Relaxed structures: P63/mmc AuSn(0001) on Pm-3m YMg(110)

5 cells of AuSn(0001) on 4 of YMg(110), with [1-100] along [001]; the film is strained by +1.3% and −0.8% in the plane and +0.1% along its normal. The learned potential PET-MAD placed the film on the substrate, for up to three pairs of terminations. DFT then relaxed up to 6 Å on each side of the interface, with the rest of the substrate held and the rest of the film rigid, and the same atoms of each slab alone.

The interface (25 Au, 20 Mg, 25 Sn and 20 Y atoms), relaxed in r2SCAN+rVV10:
90
Lattice="-7.6049 0 0 -3.8025 -10.755 0 0 0 38.4" pbc="T T F"
Mg -9.508 -8.076 6.832
Mg -5.705 -8.076 6.832
Mg -5.705 -2.698 6.832
Mg -1.903 -2.698 6.832
Y -7.606 -5.388 6.991
Y -3.804 -5.388 6.991
Y -7.606 -0.011 6.991
Y -3.804 -0.011 6.991
Y -7.609 -8.068 9.5
Y -3.807 -8.068 9.5
Y -7.609 -2.69 9.5
Y -3.807 -2.69 9.5
Mg -5.704 -5.378 9.588
Mg -1.901 -5.378 9.588
Mg -5.704 0 9.588
Mg -1.901 0 9.588
Mg -9.506 -8.066 12.217
Mg -5.704 -8.066 12.217
Y -7.605 -5.378 12.217
Y -3.803 -5.378 12.217
Mg -5.704 -2.689 12.217
Mg -1.901 -2.689 12.217
Y -3.802 0 12.217
Y 0 0 12.217
Y -7.687 -8.066 14.688
Y -3.795 -2.807 14.835
Y -7.591 -2.57 14.846
Y -3.785 -8.072 14.89
Mg -5.891 -5.392 15.104
Mg -9.296 -5.343 15.103
Mg -5.484 -0.039 15.135
Mg -5.894 -10.745 15.155
Mg -6.04 -8.097 17.176
Mg -1.87 -2.675 17.404
Mg -5.664 -2.645 17.4
Mg -9.227 -8.011 17.529
Y -11.31 -10.614 17.625
Y -3.738 -5.503 17.568
Y -7.458 -5.278 18.317
Y -3.734 -0.074 18.375
Au -4.217 -8.051 18.948
Au -3.771 -3.12 19.178
Au -7.566 -2.29 19.199
Au -7.113 -8.028 19.643
Au -9.646 -6.424 19.865
Sn -9.562 -9.267 20.247
Sn -5.177 -10.421 20.537
Sn -5.155 -5.845 20.58
Sn -1.528 -3.855 20.793
Sn -5.308 -1.591 20.806
Au -7.556 -10.261 21.892
Au -3.878 -8.116 21.89
Au -7.61 -5.979 21.855
Au -3.973 -3.801 22.016
Au -7.745 -1.655 22.018
Sn -6.343 -8.103 23.28
Sn -2.525 -6.013 23.332
Sn -10.134 -10.277 23.409
Sn -6.4 -3.85 23.425
Sn -2.578 -1.676 23.399
Au -7.657 -10.306 24.76
Au -3.854 -8.155 24.76
Au -7.657 -6.004 24.76
Au -3.854 -3.853 24.76
Au -7.657 -1.702 24.76
Sn -5.142 -10.307 26.158
Sn -8.944 -8.156 26.158
Sn -5.142 -6.005 26.158
Sn -8.944 -3.854 26.158
Sn -5.142 -1.703 26.158
Au -7.656 -10.306 27.562
Au -3.854 -8.155 27.562
Au -7.656 -6.003 27.562
Au -3.854 -3.853 27.562
Au -7.656 -1.702 27.562
Sn -10.172 -10.303 28.991
Sn -6.369 -8.152 28.991
Sn -2.567 -6.001 28.991
Sn -6.369 -3.85 28.991
Sn -2.567 -1.699 28.991
Au -7.665 -10.3 30.434
Au -3.862 -8.149 30.434
Au -7.665 -5.998 30.434
Au -3.862 -3.847 30.434
Au -7.665 -1.696 30.434
Sn -5.151 -10.301 31.612
Sn -8.954 -8.15 31.612
Sn -5.151 -5.999 31.612
Sn -8.954 -3.848 31.612
Sn -5.151 -1.697 31.612

The strained slab of P63/mmc AuSn(0001) alone (25 Au and 25 Sn atoms), relaxed in r2SCAN+rVV10:
50
Lattice="-7.6049 0 0 -3.8025 -10.755 0 0 0 25.6" pbc="T T F"
Sn -6.915 -9.06 6.43
Au -6.46 -6.45 6.912
Sn -10.108 -10.062 7.137
Au -9.085 -4.759 7.059
Sn -3.846 -6.091 7.25
Sn -6.504 -3.674 7.271
Sn -2.413 -2.175 7.266
Au -8.983 -7.617 7.691
Au -5.141 -10.428 7.927
Au -5.041 -1.542 8.064
Au -7.74 -9.976 9.091
Au -3.837 -8.212 9.07
Au -3.942 -3.942 9.061
Au -7.773 -1.927 9.089
Au -7.688 -5.72 9.268
Sn -6.316 -8.084 10.477
Sn -2.636 -6.019 10.49
Sn -10.18 -10.336 10.592
Sn -6.33 -3.794 10.64
Sn -2.599 -1.698 10.569
Au -7.674 -10.316 11.943
Au -3.871 -8.165 11.943
Au -7.674 -6.014 11.943
Au -3.871 -3.863 11.943
Au -7.674 -1.712 11.943
Sn -5.159 -10.316 13.341
Sn -8.961 -8.165 13.341
Sn -5.159 -6.014 13.341
Sn -8.961 -3.863 13.341
Sn -5.159 -1.712 13.341
Au -7.673 -10.315 14.745
Au -3.871 -8.164 14.745
Au -7.673 -6.013 14.745
Au -3.871 -3.862 14.745
Au -7.673 -1.711 14.745
Sn -10.189 -10.312 16.174
Sn -6.386 -8.162 16.174
Sn -2.584 -6.011 16.174
Sn -6.386 -3.86 16.174
Sn -2.584 -1.709 16.174
Au -7.682 -10.31 17.617
Au -3.879 -8.159 17.617
Au -7.682 -6.008 17.617
Au -3.879 -3.857 17.617
Au -7.682 -1.706 17.617
Sn -5.168 -10.311 18.795
Sn -8.971 -8.16 18.795
Sn -5.168 -6.009 18.795
Sn -1.366 -3.858 18.795
Sn -5.168 -1.707 18.795

The interface (25 Au, 20 Mg, 25 Sn and 20 Y atoms), relaxed in r2SCAN+rVV10:
90
Lattice="-7.6049 0 0 -3.8025 -10.755 0 0 0 38.4" pbc="T T F"
Mg -9.508 -8.076 6.506
Mg -5.705 -8.076 6.506
Mg -5.705 -2.698 6.506
Mg -1.903 -2.698 6.506
Y -7.606 -5.388 6.665
Y -3.804 -5.388 6.665
Y -7.606 -0.011 6.665
Y -3.804 -0.011 6.665
Y -7.609 -8.068 9.174
Y -3.807 -8.068 9.174
Y -7.609 -2.69 9.174
Y -3.807 -2.69 9.174
Mg -5.704 -5.378 9.261
Mg -1.901 -5.378 9.261
Mg -5.704 0 9.261
Mg -1.901 0 9.261
Mg -9.506 -8.066 11.891
Mg -5.704 -8.066 11.891
Y -7.605 -5.378 11.891
Y -3.803 -5.378 11.891
Mg -5.704 -2.689 11.891
Mg -1.901 -2.689 11.891
Y -3.802 0 11.891
Y 0 0 11.891
Y -7.672 -8.129 14.422
Y -7.67 -2.617 14.427
Y -3.719 -8.01 14.54
Y -3.719 -2.744 14.535
Mg -5.7 -10.702 14.729
Mg -5.698 -0.05 14.723
Mg -5.877 -5.374 14.788
Mg -9.293 -5.379 14.872
Mg -5.882 -8.078 16.84
Mg -5.872 -2.68 16.842
Mg -9.262 -7.93 17.202
Mg -1.671 -2.817 17.199
Y -3.886 -5.385 17.374
Y -3.819 -10.507 17.514
Y -3.813 -0.247 17.507
Y -7.199 -5.372 18.088
Sn -5.453 -7.675 19.537
Sn -5.434 -3.098 19.538
Sn -9.324 -9.587 19.692
Sn -1.975 -5.385 19.732
Sn -1.729 -1.191 19.693
Au -4.21 -9.779 20.715
Au -7.978 -7.432 20.662
Au -4.43 -5.391 20.681
Au -7.968 -3.345 20.658
Au -4.212 -1.001 20.728
Sn -6.694 -9.654 22.138
Sn -2.904 -7.544 22.148
Sn -6.7 -1.117 22.141
Sn -6.738 -5.39 22.212
Sn -2.9 -3.226 22.153
Au -4.168 -9.686 23.545
Au -7.982 -7.555 23.538
Au -4.186 -5.369 23.524
Au -7.978 -3.203 23.535
Au -4.175 -1.066 23.549
Sn -9.278 -9.674 24.947
Sn -5.475 -7.523 24.947
Sn -9.278 -5.372 24.947
Sn -5.475 -3.221 24.947
Sn -1.673 -1.07 24.947
Au -4.188 -9.674 26.346
Au -7.991 -7.523 26.346
Au -4.188 -5.372 26.346
Au -7.991 -3.221 26.346
Au -4.188 -1.07 26.346
Sn -6.7 -9.67 27.784
Sn -2.898 -7.519 27.784
Sn -6.701 -5.368 27.784
Sn -2.898 -3.217 27.784
Sn -6.701 -1.066 27.784
Au -4.191 -9.668 29.138
Au -7.993 -7.517 29.138
Au -4.191 -5.366 29.138
Au -7.993 -3.215 29.138
Au -4.191 -1.064 29.138
Sn -9.286 -9.675 30.777
Sn -5.483 -7.524 30.777
Sn -9.286 -5.373 30.777
Sn -5.483 -3.222 30.777
Sn -1.681 -1.071 30.777
Au -4.194 -9.677 31.941
Au -7.997 -7.526 31.941
Au -4.194 -5.375 31.941
Au -7.997 -3.224 31.941
Au -4.194 -1.073 31.941

The strained slab of P63/mmc AuSn(0001) alone (25 Au and 25 Sn atoms), relaxed in r2SCAN+rVV10:
50
Lattice="-7.6049 0 0 -3.8025 -10.755 0 0 0 25.6" pbc="T T F"
Sn -9.288 -9.668 6.535
Sn -5.486 -7.517 6.535
Sn -9.288 -5.366 6.535
Sn -5.486 -3.215 6.535
Sn -1.683 -1.065 6.535
Au -4.212 -9.666 7.79
Au -8.014 -7.515 7.79
Au -4.211 -5.365 7.791
Au -8.013 -3.213 7.791
Au -4.211 -1.063 7.791
Sn -6.721 -9.659 9.202
Sn -2.918 -7.508 9.202
Sn -6.721 -5.357 9.202
Sn -2.918 -3.206 9.202
Sn -6.721 -1.055 9.202
Au -4.216 -9.669 10.641
Au -8.018 -7.518 10.641
Au -4.216 -5.367 10.641
Au -8.018 -3.216 10.641
Au -4.216 -1.065 10.641
Sn -9.3 -9.691 12.031
Sn -5.497 -7.54 12.031
Sn -9.3 -5.389 12.031
Sn -5.497 -3.238 12.031
Sn -1.695 -1.087 12.031
Au -4.21 -9.691 13.43
Au -8.012 -7.54 13.43
Au -4.21 -5.389 13.43
Au -8.012 -3.238 13.43
Au -4.21 -1.087 13.43
Sn -6.722 -9.687 14.868
Sn -2.92 -7.536 14.868
Sn -6.722 -5.385 14.868
Sn -2.92 -3.234 14.868
Sn -6.722 -1.083 14.868
Au -4.212 -9.685 16.222
Au -8.015 -7.534 16.222
Au -4.212 -5.383 16.222
Au -8.015 -3.232 16.222
Au -4.212 -1.081 16.222
Sn -9.307 -9.692 17.861
Sn -5.505 -7.541 17.861
Sn -9.307 -5.39 17.861
Sn -5.505 -3.239 17.861
Sn -1.703 -1.088 17.861
Au -4.216 -9.694 19.024
Au -8.018 -7.543 19.024
Au -4.216 -5.392 19.024
Au -8.018 -3.241 19.024
Au -4.216 -1.09 19.024
